Relaxed surfaces of InSiTe3 (P-31m)

Miller indices refer to the conventional cell with roughly a = 7.1 Å, c = 7.5 Å. A slab's termination, or an adsorbate's site, needn't be the most stable one. Unless it was free, the lattice is the bulk crystal's, which may come from another functional.

A (0001) slab (4 In, 4 Si and 12 Te atoms), relaxed in r2SCAN:
20
Lattice="7.1155 0 0 -3.5578 6.1622 0 0 0 25.6179" pbc="T T F"
Te 4.714 0 7.175
Te 1.201 2.08 7.175
Te -2.357 4.082 7.175
Si 0 0 7.912
In 3.558 2.054 9.063
In 0 4.108 9.063
Si 0 0 10.225
Te 2.404 0 10.957
Te -1.202 2.082 10.957
Te 2.356 4.08 10.957
Te 4.711 0 14.661
Te 1.202 2.082 14.661
Te -2.356 4.08 14.661
Si 0 0 15.393
In 3.558 2.054 16.555
In 0 4.108 16.555
Si 0 0 17.706
Te 2.402 0 18.443
Te -1.201 2.08 18.443
Te 2.357 4.082 18.443

A (10-13) slab (10 In, 10 Si and 30 Te atoms), relaxed in r2SCAN:
50
Lattice="7.1155 0 0 3.5578 19.9468 0 0 0 28.6696" pbc="T T F"
Te 8.63 18.467 7.302
Te 5 16.26 7.798
Si 7.329 16.759 8.602
Te 8.457 14.496 8.775
In 3.627 18.393 9.179
Te 4.832 12.521 9.472
Te 8.324 10.638 10.265
In 3.619 15.044 10.504
Te 5.733 19.747 10.507
Si 7.03 17.608 10.734
Si 3.61 10.893 10.955
Te 4.797 8.686 11.054
In 7.164 13.245 11.24
Te 9.369 17.781 11.645
Te 8.33 6.848 11.807
Te 5.881 15.854 12.161
Te 4.712 4.921 12.581
In 7.141 9.437 12.794
Te 9.502 13.966 13.01
Si 3.593 11.759 13.1
Si 7.115 5.195 13.263
Te 1.186 2.985 13.357
In 3.58 7.524 13.565
Te 5.998 12.059 13.765
Te 4.723 1.152 14.111
Te 2.392 10.102 14.559
Te 4.675 19.141 14.905
In 3.536 3.729 15.104
Te 5.929 8.269 15.312
Si 7.116 6.058 15.407
Si 7.08 19.441 15.57
Te 8.287 17.235 15.66
In 7.09 1.817 15.876
Te 2.404 6.333 16.088
Te 4.792 15.347 16.509
Te 5.901 4.406 16.863
Te 8.42 13.419 17.024
In 3.51 17.955 17.43
Te 2.318 2.567 17.615
Si 3.505 0.36 17.715
Si 3.643 13.592 17.935
Te 4.941 11.453 18.162
In 7.054 16.157 18.165
Te 5.907 0.615 18.404
Te 5.841 18.679 19.198
In 7.047 12.807 19.491
Te 9.331 16.704 19.894
Si 3.344 14.441 20.067
Te 5.673 14.94 20.871
Te 9.159 12.733 21.368
